Relaxed surfaces of In4Al2S9 (Cmc21)

Miller indices refer to the conventional cell with roughly a = 11.5 Å, b = 19.2 Å, c = 6.2 Å. A slab's termination, or an adsorbate's site, needn't be the most stable one. Unless it was free, the lattice is the bulk crystal's, which may come from another functional.

A (010) slab with O added as an adsorbate (4 Al, 8 In, 1 O and 18 S atoms), relaxed in r2SCAN+rVV10 with the first 15 atoms held:
31
Lattice="6.209 0 0 0 11.4801 0 0 0 21.5304" pbc="T T F"
S 1.726 3.66 5.931
S 1.726 7.82 5.931
S 1.769 0 6.014
S 5.13 5.74 6.6
S 4.858 1.917 6.756
In 2.739 5.74 6.837
S 4.858 9.563 6.756
Al 2.641 1.869 6.973
Al 2.641 9.611 6.973
In 6.089 0 7.896
In 6.153 3.802 7.912
In 6.153 7.678 7.912
S 1.501 1.894 8.974
S 1.457 5.74 8.999
S 1.501 9.586 8.974
S 4.541 0.005 10.031
S 4.605 3.805 10.032
S 4.726 7.665 10.193
In 2.984 1.895 11.127
In 3.065 5.671 11.096
In 3.013 9.505 11.099
Al 5.735 3.822 12.041
S 1.734 3.787 12.246
Al 5.891 7.383 12.169
In 5.722 0.124 12.253
S 1.894 7.518 12.275
S 1.899 11.44 12.404
S 4.713 2.158 13.138
S 4.878 5.607 13.066
O 5.601 8.685 13.282
S 4.408 9.784 13.32

A (010) slab with O added as an adsorbate (4 Al, 8 In, 1 O and 18 S atoms), relaxed in r2SCAN+rVV10 with the first 15 atoms held:
31
Lattice="6.209 0 0 0 11.4801 0 0 0 21.5304" pbc="T T F"
S 1.726 3.66 5.931
S 1.726 7.82 5.931
S 1.769 0 6.014
S 5.13 5.74 6.6
S 4.858 1.917 6.756
In 2.739 5.74 6.837
S 4.858 9.563 6.756
Al 2.641 1.869 6.973
Al 2.641 9.611 6.973
In 6.089 0 7.896
In 6.153 3.802 7.912
In 6.153 7.678 7.912
S 1.501 1.894 8.974
S 1.457 5.74 8.999
S 1.501 9.586 8.974
S 4.521 3.887 9.96
S 4.6 7.607 10.041
S 4.718 0.019 10.201
In 3.039 1.895 11.052
In 3.117 9.521 11.106
In 2.917 5.691 11.168
Al 5.671 3.886 11.933
Al 5.742 7.513 12.035
S 1.663 3.726 12.249
S 1.744 7.632 12.259
S 2.147 11.435 12.442
O 4.69 2.5 12.47
In 5.929 11.262 12.456
S 4.841 5.674 12.999
S 4.816 9.196 13.172
S 5.096 1.601 13.866

A (010) slab with O added as an adsorbate (4 Al, 8 In, 1 O and 18 S atoms), relaxed in r2SCAN+rVV10 with the first 15 atoms held:
31
Lattice="6.209 0 0 0 11.4801 0 0 0 21.5304" pbc="T T F"
S 1.726 3.66 5.931
S 1.726 7.82 5.931
S 1.769 0 6.014
S 5.13 5.74 6.6
S 4.858 1.917 6.756
In 2.739 5.74 6.837
S 4.858 9.563 6.756
Al 2.641 1.869 6.973
Al 2.641 9.611 6.973
In 6.089 0 7.896
In 6.153 3.802 7.912
In 6.153 7.678 7.912
S 1.501 1.894 8.974
S 1.457 5.74 8.999
S 1.501 9.586 8.974
S 4.608 11.464 10.036
S 4.633 3.901 10.071
S 4.616 7.581 10.124
In 3.144 1.913 11.059
In 2.865 5.777 11.118
In 3.079 9.529 11.158
Al 5.894 3.843 11.972
In 5.9 0.018 12.218
S 1.863 3.732 12.231
Al 5.694 7.497 12.164
S 1.7 7.707 12.309
S 2.086 0.024 12.422
O 5.796 5.552 12.573
S 4.906 2.147 13.078
S 4.866 9.447 13.109
S 4.28 6.048 13.279

A (010) slab with O added as an adsorbate (4 Al, 8 In, 1 O and 18 S atoms), relaxed in r2SCAN+rVV10 with the first 15 atoms held:
31
Lattice="6.209 0 0 0 11.4801 0 0 0 21.5304" pbc="T T F"
S 1.726 3.66 5.931
S 1.726 7.82 5.931
S 1.769 0 6.014
S 5.13 5.74 6.6
S 4.858 1.917 6.756
In 2.739 5.74 6.837
S 4.858 9.563 6.756
Al 2.641 1.869 6.973
Al 2.641 9.611 6.973
In 6.089 0 7.896
In 6.153 3.802 7.912
In 6.153 7.678 7.912
S 1.501 1.894 8.974
S 1.457 5.74 8.999
S 1.501 9.586 8.974
S 4.589 3.887 10.022
S 4.563 7.633 10.029
S 4.649 11.477 10.121
In 3.077 2.015 11.096
In 2.908 5.803 11.147
In 3.018 9.599 11.125
Al 5.706 3.955 12.029
Al 5.645 7.544 12.049
In 5.957 0.342 12.218
S 1.706 3.874 12.251
S 1.633 7.718 12.266
S 2.119 0.12 12.437
S 4.762 5.73 13.029
S 4.784 2.259 13.145
S 4.486 9.116 13.255
O 5.498 10.328 13.551

A (010) slab with O added as an adsorbate (4 Al, 8 In, 1 O and 18 S atoms), relaxed in r2SCAN+rVV10 with the first 15 atoms held:
31
Lattice="6.209 0 0 0 11.4801 0 0 0 21.5304" pbc="T T F"
S 1.726 3.66 5.931
S 1.726 7.82 5.931
S 1.769 0 6.014
S 5.13 5.74 6.6
S 4.858 1.917 6.756
In 2.739 5.74 6.837
S 4.858 9.563 6.756
Al 2.641 1.869 6.973
Al 2.641 9.611 6.973
In 6.089 0 7.896
In 6.153 3.802 7.912
In 6.153 7.678 7.912
S 1.501 1.894 8.974
S 1.457 5.74 8.999
S 1.501 9.586 8.974
S 4.546 11.444 10.046
S 4.581 7.668 10.072
S 4.818 3.84 10.166
In 3.115 1.942 11.005
In 3.05 5.744 11.03
In 2.922 9.535 11.196
O 2.214 3.832 11.599
Al 5.645 7.593 12.117
In 5.728 0.036 12.271
S 1.654 7.559 12.252
S 1.916 0.084 12.371
Al 5.564 3.871 12.375
S 1.45 3.79 13.112
S 4.612 5.805 13.107
S 4.725 9.405 13.137
S 4.535 2.025 13.202

A (010) slab with OH added as an adsorbate (4 Al, 1 H, 8 In, 1 O and 18 S atoms, net moment 1 μB), relaxed in r2SCAN+rVV10 with the first 15 atoms held:
32
Lattice="6.209 0 0 0 11.4801 0 0 0 21.5304" pbc="T T F"
S 1.726 3.66 5.931
S 1.726 7.82 5.931
S 1.769 0 6.014
S 5.13 5.74 6.6
S 4.858 1.917 6.756
In 2.739 5.74 6.837
S 4.858 9.563 6.756
Al 2.641 1.869 6.973
Al 2.641 9.611 6.973
In 6.089 0 7.896
In 6.153 3.802 7.912
In 6.153 7.678 7.912
S 1.501 1.894 8.974
S 1.457 5.74 8.999
S 1.501 9.586 8.974
S 4.572 0.006 10.08
S 4.606 3.849 10.102
S 4.57 7.638 10.054
In 3.022 5.772 11.135
In 3.091 9.532 11.128
In 3.025 1.948 11.156
S 1.378 7.675 11.747
Al 5.717 3.895 12.126
S 1.73 3.871 12.291
In 5.807 11.453 12.282
S 1.996 11.463 12.433
S 4.803 2.082 13.141
S 4.737 5.711 13.115
S 4.665 9.443 13.228
Al 6.022 7.611 13.404
O 0.506 7.684 14.947
H 1.116 7.056 15.329

A (010) slab with OH added as an adsorbate (4 Al, 1 H, 8 In, 1 O and 18 S atoms, net moment 1 μB), relaxed in r2SCAN+rVV10 with the first 15 atoms held:
32
Lattice="6.209 0 0 0 11.4801 0 0 0 21.5304" pbc="T T F"
S 1.726 3.66 5.931
S 1.726 7.82 5.931
S 1.769 0 6.014
S 5.13 5.74 6.6
S 4.858 1.917 6.756
In 2.739 5.74 6.837
S 4.858 9.563 6.756
Al 2.641 1.869 6.973
Al 2.641 9.611 6.973
In 6.089 0 7.896
In 6.153 3.802 7.912
In 6.153 7.678 7.912
S 1.501 1.894 8.974
S 1.457 5.74 8.999
S 1.501 9.586 8.974
S 4.685 3.864 10.113
S 4.577 7.654 10.133
S 4.8 11.393 10.211
In 2.994 9.573 10.97
In 3.21 1.962 11.08
In 3.038 5.758 11.168
S 1.445 7.655 11.896
Al 5.826 3.904 12.148
S 1.833 3.828 12.273
S 2.274 0.07 12.38
Al 5.446 7.777 12.398
In 6.049 11.437 12.456
O 3.953 8.741 12.707
S 4.819 5.699 13.131
S 4.965 2.077 13.179
H 3.692 9.034 13.585
S 0.286 9.343 13.815

A (010) slab with OH added as an adsorbate (4 Al, 1 H, 8 In, 1 O and 18 S atoms, net moment 1 μB), relaxed in r2SCAN+rVV10 with the first 15 atoms held:
32
Lattice="6.209 0 0 0 11.4801 0 0 0 21.5304" pbc="T T F"
S 1.726 3.66 5.931
S 1.726 7.82 5.931
S 1.769 0 6.014
S 5.13 5.74 6.6
S 4.858 1.917 6.756
In 2.739 5.74 6.837
S 4.858 9.563 6.756
Al 2.641 1.869 6.973
Al 2.641 9.611 6.973
In 6.089 0 7.896
In 6.153 3.802 7.912
In 6.153 7.678 7.912
S 1.501 1.894 8.974
S 1.457 5.74 8.999
S 1.501 9.586 8.974
S 4.671 0.002 10.141
S 4.599 3.86 10.098
S 4.595 7.625 10.097
In 3.114 1.915 11.091
In 3.111 9.573 11.085
In 2.929 5.743 11.198
S 1.525 0.005 11.782
Al 5.709 3.854 12.122
Al 5.702 7.63 12.12
S 1.718 3.78 12.279
S 1.711 7.709 12.278
S 4.84 5.742 13.058
S 4.658 2.118 13.192
S 4.651 9.365 13.192
In 5.94 0.007 13.519
O 0.671 0.052 15.276
H 0.63 10.693 15.744

A (010) slab (4 Al, 8 In and 18 S atoms), relaxed in r2SCAN+rVV10 with the first 15 atoms held:
30
Lattice="6.209 0 0 0 11.4801 0 0 0 21.5304" pbc="T T F"
S 1.726 3.66 5.931
S 1.726 7.82 5.931
S 1.769 0 6.014
S 5.13 5.74 6.6
S 4.858 1.917 6.756
In 2.739 5.74 6.837
S 4.858 9.563 6.756
Al 2.641 1.869 6.973
Al 2.641 9.611 6.973
In 6.089 0 7.896
In 6.153 3.802 7.912
In 6.153 7.678 7.912
S 1.501 1.894 8.974
S 1.457 5.74 8.999
S 1.501 9.586 8.974
S 4.56 0.001 10.029
S 4.606 3.847 10.056
S 4.605 7.634 10.056
In 3.047 1.94 11.118
In 2.986 5.741 11.134
In 3.048 9.542 11.117
Al 5.745 3.874 12.059
Al 5.745 7.607 12.058
In 5.844 0.001 12.19
S 1.752 3.825 12.273
S 1.752 7.656 12.273
S 2.025 0 12.428
S 4.872 5.741 13.018
S 4.829 2.08 13.096
S 4.83 9.401 13.096

A (010) slab with OH added as an adsorbate (4 Al, 1 H, 8 In, 1 O and 18 S atoms, net moment 1 μB), relaxed in HSE06+D4 with the first 15 atoms held:
32
Lattice="6.209 0 0 0 11.4801 0 0 0 21.5304" pbc="T T F"
S 1.726 3.66 5.931
S 1.726 7.82 5.931
S 1.769 0 6.014
S 5.13 5.74 6.6
S 4.858 1.917 6.756
In 2.739 5.74 6.837
S 4.858 9.563 6.756
Al 2.641 1.869 6.973
Al 2.641 9.611 6.973
In 6.089 0 7.896
In 6.153 3.802 7.912
In 6.153 7.678 7.912
S 1.501 1.894 8.974
S 1.457 5.74 8.999
S 1.501 9.586 8.974
S 4.588 3.869 10.046
S 4.463 7.647 9.952
S 4.561 11.475 10.048
In 3.051 1.961 11.092
In 2.953 5.772 11.149
In 3.045 9.56 11.161
S 1.437 7.697 11.752
Al 5.728 3.912 12.036
In 5.822 0.009 12.214
S 1.733 3.849 12.253
S 2 0.035 12.4
S 4.784 5.766 12.969
S 4.81 2.111 13.059
S 4.715 9.47 13.141
Al 6.085 7.647 13.369
O 0.415 7.619 14.964
H 1.245 7.288 15.292

A (010) slab (4 Al, 8 In and 18 S atoms), relaxed in HSE06+D4 with the first 15 atoms held:
30
Lattice="6.209 0 0 0 11.4801 0 0 0 21.5304" pbc="T T F"
S 1.726 3.66 5.931
S 1.726 7.82 5.931
S 1.769 0 6.014
S 5.13 5.74 6.6
S 4.858 1.917 6.756
In 2.739 5.74 6.837
S 4.858 9.563 6.756
Al 2.641 1.869 6.973
Al 2.641 9.611 6.973
In 6.089 0 7.896
In 6.153 3.802 7.912
In 6.153 7.678 7.912
S 1.501 1.894 8.974
S 1.457 5.74 8.999
S 1.501 9.586 8.974
S 4.562 0 9.99
S 4.604 3.848 10.013
S 4.604 7.632 10.013
In 3.062 1.94 11.074
In 2.996 5.74 11.101
In 3.062 9.54 11.074
Al 5.767 3.873 11.99
Al 5.767 7.608 11.99
In 5.868 0 12.122
S 1.769 3.823 12.217
S 1.769 7.657 12.217
S 2.041 0 12.364
S 4.897 5.74 12.946
S 4.852 2.076 13.02
S 4.852 9.404 13.02
